Relaxed structures: NiGa on AlP(110)

The contact is strained to fit the semiconductor's face, in one or more orientations, and the learned potential PET-MAD chose the terminations. DFT then relaxed each cell, with the semiconductor's middle held.

A periodic cell with two interfaces (Al39Ga32Ni37P39), relaxed in r2SCAN:
147
Lattice="0 5.4719 0 -11.6077 0 0 -0.0942 -2.5771 38.1037" pbc="T T T"
Al -9.673 2.736 0
Al -5.804 2.736 0
Al -1.935 2.736 0
P -7.738 4.104 0
P -3.869 4.104 0
P 0 4.104 0
Al -11.608 0 1.935
Al -7.738 0 1.935
Al -3.869 0 1.935
P -9.673 1.368 1.935
P -5.804 1.368 1.935
P -1.935 1.368 1.935
Al -9.673 2.736 3.869
Al -5.804 2.736 3.869
Al -1.935 2.736 3.869
P -11.608 4.104 3.869
P -7.738 4.104 3.869
P -3.869 4.104 3.869
Al -7.714 0.023 5.773
Al -0.03 0.023 5.773
P -9.676 1.351 5.781
P -5.777 1.376 5.828
P -1.965 1.377 5.83
Al -3.871 -0.039 5.857
Al -9.678 2.801 7.64
P -7.72 4.085 7.659
P -0.028 4.088 7.661
Al -5.8 2.717 7.793
Al -1.945 2.717 7.795
P -3.873 4.097 7.871
Al -11.517 0.005 9.53
Al -7.842 0.005 9.525
P -9.68 1.477 9.543
P -5.86 1.297 9.712
P -1.884 1.305 9.721
Al -3.869 -0.034 9.876
P -10.797 4.58 11.608
P -8.56 4.581 11.601
Al -6.383 1.868 11.941
Al -9.681 1.983 11.879
Al -1.377 1.867 11.96
P -3.86 4.624 12.151
Ni -11.338 0.527 13.233
Ni -8.015 0.527 13.224
Ni -11.405 3.197 13.181
Ni -7.947 3.198 13.169
Ni -5.166 3.3 13.415
Ni -2.582 3.297 13.449
Ni -5.158 0.452 13.482
Ni -2.59 0.454 13.511
Ga -9.664 -0.881 14.533
Ga -9.666 1.882 14.529
Ga -6.745 -0.871 14.778
Ga -0.998 -0.872 14.797
Ga -6.719 1.875 14.791
Ga -1.02 1.874 14.811
Ga -3.895 1.887 14.987
Ga -3.895 -0.877 15.143
Ni -11.005 0.504 16.093
Ni -8.313 0.506 16.106
Ni -11.011 3.236 16.117
Ni -8.304 3.232 16.121
Ni -5.472 0.509 16.385
Ni -2.325 0.512 16.366
Ni -5.481 3.232 16.405
Ni -2.315 3.229 16.386
Ga -9.661 -0.862 17.748
Ga -0.787 -0.859 17.731
Ga -0.787 1.866 17.739
Ga -6.954 -0.864 17.795
Ga -3.911 -0.868 17.817
Ga -9.661 1.866 17.754
Ga -6.957 1.869 17.802
Ga -3.908 1.874 17.796
Ni -2.323 0.504 19.119
Ni -2.312 3.243 19.122
Ni -5.438 0.507 19.219
Ni -5.451 3.236 19.25
Ni -11.063 3.234 19.341
Ni -11.07 0.511 19.371
Ni -8.297 0.496 19.421
Ni -8.292 3.243 19.418
Ga -3.845 -0.861 20.616
Ga -3.841 1.87 20.613
Ga -1.033 -0.865 20.722
Ga -1.037 1.873 20.723
Ga -6.732 -0.844 20.824
Ga -6.756 1.853 20.807
Ga -9.724 -0.866 20.88
Ga -9.702 1.874 20.892
Ni -11.261 0.507 22.24
Ni -5.142 0.498 22.246
Ni -2.508 0.487 22.245
Ni -11.284 3.238 22.25
Ni -2.499 3.25 22.199
Ni -5.2 3.251 22.169
Ni -8.208 0.472 22.308
Ni -8.188 3.269 22.252
Ga -6.646 1.886 23.587
Ga -9.804 -0.886 23.712
Ga -9.781 1.843 23.726
Ga -1.089 1.831 23.683
Ga -1.104 -0.78 23.794
Ga -3.892 1.886 23.784
Ga -6.433 -0.914 23.862
Ga -3.867 -0.871 23.908
Ni -8.053 0.392 24.933
Ni -8.121 3.229 24.881
Ni -11.379 3.263 25.049
Ni -2.423 3.212 25.155
Ni -9.748 1.812 26.142
Al -9.961 -0.525 26.32
Al -5.876 0.184 26.323
P -3.815 1.543 26.299
Al -2.025 -0.093 26.38
P -0.267 1.585 26.461
P -7.602 1.853 26.515
P -5.853 -1.14 28.335
Al -3.945 2.9 28.309
P -9.809 -1.277 28.545
P -2.024 -1.215 28.467
Al -0.139 2.833 28.473
Al -7.803 2.979 28.542
Al -5.853 0.169 30.321
P -3.961 1.568 30.306
Al -9.778 0.189 30.385
Al -2.057 0.162 30.376
P -7.805 1.513 30.385
P -0.119 1.504 30.413
P -9.76 -1.208 32.306
P -5.89 -1.197 32.277
P -2.043 -1.208 32.31
Al -7.821 2.9 32.303
Al -3.968 2.891 32.281
Al -0.099 2.909 32.307
Al -9.767 0.159 34.234
Al -5.898 0.159 34.234
Al -2.029 0.159 34.234
P -7.833 1.527 34.234
P -3.963 1.527 34.234
P -0.094 1.527 34.234
P -9.767 -1.209 36.169
P -5.898 -1.209 36.169
P -2.029 -1.209 36.169
Al -7.833 2.895 36.169
Al -3.963 2.895 36.169
Al -0.094 2.895 36.169

A periodic cell with two interfaces (Al65Ga60Ni74P65), relaxed in r2SCAN:
264
Lattice="-7.7385 5.4719 0 -3.8692 -10.9438 0 1.5864 1.5564 40.192" pbc="T T T"
Al -5.804 -8.208 0
P -7.738 -6.84 0
P -3.869 -6.84 0
Al -9.673 -2.736 0
Al -5.804 -2.736 0
Al -1.935 -2.736 0
P -7.738 -1.368 0
P -3.869 -1.368 0
Al -5.804 2.736 0
P -7.738 4.104 0
Al -7.738 -5.472 1.935
Al -3.869 -5.472 1.935
P -9.673 -4.104 1.935
P -5.804 -4.104 1.935
P -1.935 -4.104 1.935
Al -7.738 0 1.935
Al -3.869 0 1.935
Al 0 0 1.935
P -5.804 1.368 1.935
P -1.935 1.368 1.935
Al -5.804 -8.208 3.869
P -7.738 -6.84 3.869
P -3.869 -6.84 3.869
Al -9.673 -2.736 3.869
Al -5.804 -2.736 3.869
Al -1.935 -2.736 3.869
P -7.738 -1.368 3.869
P -3.869 -1.368 3.869
Al -5.804 2.736 3.869
P -7.738 4.104 3.869
Al -7.741 -5.462 5.791
Al -3.865 -5.462 5.795
P -9.671 -4.096 5.813
P -5.803 -4.09 5.831
P -1.938 -4.093 5.814
Al -7.747 -0.004 5.82
Al -3.881 -0.008 5.814
Al 0 0.013 5.786
P -5.816 1.361 5.801
P -1.941 1.359 5.794
Al -5.8 -8.194 7.709
P -7.754 -6.888 7.672
P -3.849 -6.861 7.705
Al -1.946 -2.707 7.746
Al -5.852 2.723 7.741
P -7.762 4.114 7.704
Al -9.645 -2.732 7.758
Al -5.809 -2.722 7.786
P -7.741 -1.364 7.778
P -3.88 -1.336 7.785
Al -3.814 -5.416 9.55
Al -7.761 -5.558 9.592
P -9.651 -4.16 9.646
Al -0.032 0.06 9.574
P -5.807 -4.164 9.704
P -1.911 -4.039 9.688
Al -3.881 0.125 9.677
P -5.91 1.347 9.671
P -1.918 1.482 9.685
Al -7.808 -0.07 9.77
P -7.851 -6.91 11.541
P -3.952 -1.152 11.646
Al -6.068 2.662 11.614
Al -5.869 -8.207 11.733
P -3.686 -6.305 11.726
P -7.63 4.497 11.677
Ni -5.925 -5.516 11.82
Al -5.275 -3.132 11.827
Al -2.229 -3.103 11.877
P -7.866 -1.197 11.915
Al -9.458 -4.065 12.008
Ni -1.932 -0.743 12.445
Ni -9.762 -1.806 12.886
Ni -7.428 -3.139 13.022
Ni -5.874 -1.013 12.981
Ni -3.78 -4.569 13.16
Ni -4.3 2.548 13.223
Ni -8.489 0.466 13.348
Ni -7.915 2.999 13.3
Ni -8.091 -5.732 13.356
Ni -7.077 5.638 13.442
Ni -4.624 -6.989 13.505
Ni -1.786 1.502 13.692
Ga -3.82 0.22 13.848
Ga -6.368 1.297 14.119
Ga -5.977 -4.993 14.254
Ga -2.09 -3.345 14.548
Ga -4.878 -2.525 14.518
Ga -5.9 3.886 14.564
Ga -3.593 -8.713 14.654
Ga -8.962 -4.1 14.708
Ga -7.573 -1.376 14.665
Ga -1.26 -0.608 14.731
Ga -6.574 -7.564 14.753
Ga -2.674 -5.962 14.77
Ni -5.416 -0.375 15.669
Ni -4.533 2.165 15.813
Ni -4.136 -4.305 15.909
Ni -6.926 -3.455 15.936
Ni -7.924 3.012 15.945
Ni -8.001 -6.042 16.002
Ni -3.059 -1.654 16.012
Ni -8.45 0.438 16.019
Ni -6.952 5.642 16.034
Ni -4.564 -6.918 16.084
Ni -9.378 -2.185 16.11
Ni -1.582 1.459 16.223
Ga -3.65 0.4 17.248
Ga -6.512 1.297 17.169
Ga -5.955 -5.22 17.276
Ga -2.031 -3.395 17.34
Ga -4.983 -2.409 17.277
Ga -7.429 -1.396 17.34
Ga -5.884 3.861 17.321
Ga -3.559 -8.691 17.448
Ga -2.76 -5.931 17.432
Ga -8.813 -4.23 17.42
Ga -1.115 -0.645 17.413
Ga -2.846 3.131 17.388
Ni -4.098 -4.263 18.642
Ni -4.779 -6.89 18.708
Ni -7.891 -6.099 18.724
Ni -6.822 -3.378 18.729
Ni -3.069 -1.62 18.675
Ni -5.572 -0.43 18.678
Ni -8.432 0.39 18.671
Ni -4.729 2.173 18.735
Ni -7.794 2.961 18.671
Ni -6.89 5.656 18.71
Ni -9.328 -2.196 18.757
Ni -1.663 1.412 18.813
Ga -2.041 -3.396 20.041
Ga -3.629 -8.689 20.111
Ga -2.857 -6.016 20.08
Ga -5.917 -5.169 20.112
Ga -8.705 -4.202 20.116
Ga -4.864 -2.425 20.091
Ga -7.494 -1.377 20.148
Ga -0.987 -0.622 20.11
Ga -3.641 0.38 20.055
Ga -6.656 1.259 20.088
Ga -2.865 3.103 20.113
Ga -5.901 3.909 20.111
Ni -4.827 -6.941 21.45
Ni -2.864 -1.529 21.445
Ni -7.929 2.932 21.446
Ni -7.893 -6.104 21.471
Ni -3.945 -4.329 21.461
Ni -6.718 -3.248 21.519
Ni -9.454 -2.266 21.464
Ni -5.487 -0.51 21.486
Ni -8.763 0.344 21.491
Ni -1.687 1.348 21.487
Ni -4.771 2.135 21.492
Ni -6.707 5.832 21.48
Ga -6.786 1.167 22.747
Ga -5.869 -5.169 22.844
Ga -4.675 -2.449 22.839
Ga -0.846 -0.585 22.843
Ga -3.604 0.382 22.837
Ga -2.854 3.083 22.817
Ga -5.972 3.916 22.828
Ga -3.706 -8.706 22.861
Ga -2.936 -6.068 22.867
Ga -8.617 -4.109 22.865
Ga -2.073 -3.389 22.895
Ga -7.647 -1.384 22.91
Ni -7.947 -6.087 24.105
Ni -5.523 -0.602 24.142
Ni -4.927 2.096 24.089
Ni -6.541 -3.136 24.214
Ni -1.641 1.304 24.216
Ni -7.897 2.868 24.153
Ni -6.601 5.924 24.21
Ni -4.801 -7.04 24.316
Ni -9.727 -2.321 24.348
Ni -2.662 -1.44 24.272
Ni -1.197 -5.148 24.361
Ni -3.923 -4.362 24.352
Ga -6.805 1.067 25.362
Ga -3.059 3.075 25.414
Ga -6.02 -5.124 25.468
Ga -4.553 -2.364 25.633
Ga -7.759 -1.516 25.628
Ga -0.739 -0.575 25.608
Ga -3.726 0.284 25.56
Ga -5.695 3.878 25.631
Ga -8.591 -4.031 25.651
Ga -2.928 -6.107 25.792
Ga -1.994 -3.327 25.943
Ga -3.742 -8.67 26.063
Ni -4.925 1.874 26.701
Ni -6.534 5.724 26.732
Ni -2.053 1.474 26.814
Ni -7.566 2.864 26.81
Ni -5.358 -6.823 26.945
Ni -5.832 -0.626 26.911
Ni -6.422 -3.197 26.956
Ni -2.593 -1.219 27.031
Ni -4.057 -4.424 27.095
Ni -8.366 0.334 27.12
Ni -7.836 -5.506 27.353
P -6.49 1.242 28.109
Al -3.301 3.103 28.098
P -5.909 -5.012 28.285
Al -4.476 -2.149 28.263
Al -7.556 -1.543 28.346
Ni -5.607 3.569 28.362
P -2.332 -5.191 28.518
Al -3.824 -6.952 28.647
Al -0.249 -1.146 28.635
P -2.153 0.259 28.622
Ni -0.09 1.476 28.566
P -5.793 5.706 28.727
Al -6.249 1.675 30.444
P -4.254 2.967 30.368
Al -6.135 -4.018 30.496
Al -2.299 -3.911 30.52
P -8.007 -2.513 30.474
P -4.273 -8.167 30.609
Al -9.95 -3.877 30.585
P -4.259 -2.603 30.557
P -0.442 -2.472 30.615
Al -2.403 1.452 30.607
P -6.146 -5.342 32.442
P -2.274 -5.307 32.439
Al -8.055 -1.157 32.426
Al -4.269 -1.179 32.445
P -6.157 0.237 32.371
Al -4.217 4.274 32.39
Al -4.192 -6.676 32.467
Al -0.367 -1.147 32.518
P -2.331 0.16 32.542
P -6.133 5.653 32.475
P -4.213 -8.034 34.399
Al -10.002 -3.914 34.395
Al -6.157 -3.934 34.373
Al -2.292 -3.924 34.375
P -4.234 -2.556 34.377
P -0.354 -2.559 34.411
P -8.073 -2.537 34.365
Al -6.156 1.55 34.366
Al -2.305 1.579 34.417
P -4.234 2.935 34.362
Al -4.217 -6.652 36.323
P -6.152 -5.284 36.323
P -2.283 -5.284 36.323
Al -8.087 -1.18 36.323
Al -4.217 -1.18 36.323
Al -0.348 -1.18 36.323
P -6.152 0.188 36.323
P -2.283 0.188 36.323
Al -4.217 4.292 36.323
P -6.152 5.66 36.323
P -4.217 -8.019 38.257
Al -10.021 -3.916 38.257
Al -6.152 -3.916 38.257
Al -2.283 -3.916 38.257
P -8.087 -2.548 38.257
P -4.217 -2.548 38.257
P -0.348 -2.548 38.257
Al -6.152 1.556 38.257
Al -2.283 1.556 38.257
P -4.217 2.924 38.257

A periodic cell with two interfaces (Al30Ga26Ni28P30), relaxed in r2SCAN:
114
Lattice="3.8692 5.4719 0 -3.8692 5.4719 0 -0.0195 -2.8105 43.9513" pbc="T T T"
Al -1.935 2.736 0
Al 1.935 2.736 0
P 0 4.104 0
P 0 9.576 0
Al 0 0 1.935
Al 0 5.472 1.935
P -1.935 6.84 1.935
P 1.935 6.84 1.935
Al -1.935 2.736 3.869
Al 1.935 2.736 3.869
P 0 4.104 3.869
P 0 9.576 3.869
Al -0.001 0 5.795
Al -0.001 5.471 5.802
P -1.936 6.839 5.802
P 1.934 6.839 5.802
Al -1.931 2.731 7.74
Al 1.928 2.73 7.741
P -0.001 4.105 7.732
P -0.002 9.563 7.712
Al -0.002 -0.015 9.634
Al -0.002 5.47 9.667
P -1.944 6.826 9.672
P 1.94 6.827 9.67
P -0.004 9.515 11.522
Al -1.915 2.734 11.595
Al 1.904 2.736 11.596
P -0.007 4.118 11.597
Al -0.011 -0.008 13.371
Al -0.011 5.564 13.469
P -1.961 6.961 13.601
P 1.938 6.959 13.598
Ni -2.022 5.292 15.09
Ni 2 5.291 15.088
Ni -1.829 2.576 15.526
Ni 1.807 2.575 15.527
Ga -0.011 9.207 15.466
Ga -0.01 4.097 15.624
Ni -0.011 6.627 15.797
Ga -0.011 1.084 15.892
Ga -1.894 4.095 17.496
Ga 1.873 4.095 17.495
Ga -1.725 6.618 17.519
Ga 1.703 6.617 17.52
Ni -0.011 2.576 17.697
Ni -0.011 8.275 17.774
Ni -0.01 -0.047 18.03
Ni -1.927 2.625 19.485
Ni 1.906 2.624 19.485
Ga -0.01 4.005 19.686
Ga -0.011 6.765 19.744
Ni -1.957 5.371 19.762
Ni 1.935 5.371 19.761
Ga -0.01 9.407 19.941
Ga -0.01 1.344 19.979
Ni -0.008 5.357 21.65
Ni -0.008 -0.136 21.938
Ga -1.899 3.974 21.932
Ga 1.882 3.974 21.931
Ga -1.928 6.711 21.953
Ga 1.911 6.711 21.953
Ni -0.009 8.12 22.073
Ni -0.008 2.55 22.197
Ga -0.009 6.617 23.941
Ga -0.009 -1.433 24.028
Ni -1.963 2.608 24.13
Ni 1.945 2.607 24.13
Ga -0.008 4.006 24.097
Ga -0.009 1.266 24.237
Ni -1.97 5.341 24.401
Ni 1.953 5.342 24.401
Ni -0.008 8.073 25.918
Ni -0.009 5.486 26.122
Ni -0.009 -0.213 26.225
Ga -1.885 1.308 26.425
Ga 1.867 1.308 26.424
Ga -1.727 3.838 26.367
Ga 1.71 3.838 26.367
Ga -0.009 -1.709 28.034
Ni -0.009 3.81 28.07
Ga -0.009 1.291 28.313
Ni -2.059 5.243 28.393
Ni 2.041 5.243 28.393
Ga -0.009 6.409 28.435
Ni -2.021 2.493 28.835
Ni 2.004 2.493 28.835
P -1.961 4.162 30.325
P 1.942 4.161 30.326
Al -0.009 2.775 30.456
Al -0.009 8.125 30.553
P -0.01 1.323 32.333
Al -1.972 5.405 32.337
Al 1.951 5.406 32.337
P -0.01 6.716 32.414
Al -0.011 2.666 34.273
P -1.955 4.023 34.266
P 1.931 4.024 34.265
Al -0.012 8.123 34.307
P -0.015 1.297 36.209
Al -1.953 5.394 36.203
Al 1.925 5.393 36.204
P -0.013 6.756 36.232
Al -0.017 2.66 38.145
P -1.951 4.031 38.145
P 1.919 4.029 38.146
Al -0.016 8.133 38.152
P -0.02 1.293 40.082
Al -1.954 5.397 40.082
Al 1.915 5.397 40.082
P -0.02 6.765 40.082
Al -0.02 2.661 42.017
P -1.954 4.029 42.017
P 1.915 4.029 42.017
Al -0.02 8.133 42.017
